Relaxed crystal structures

Tm6IO12 (R-3), relaxed in r2SCAN:
{"group": "R-3", "cell": {"a": 9.68, "c": 9.188}, "sites": [["Tm", "18f", 0.0387, 0.2518, 0.6417], ["I", "3a", 0, 0, 0], ["O", "18f", 0.0306, 0.2216, 0.399], ["O", "18f", 0.0394, 0.1937, 0.8865]]}
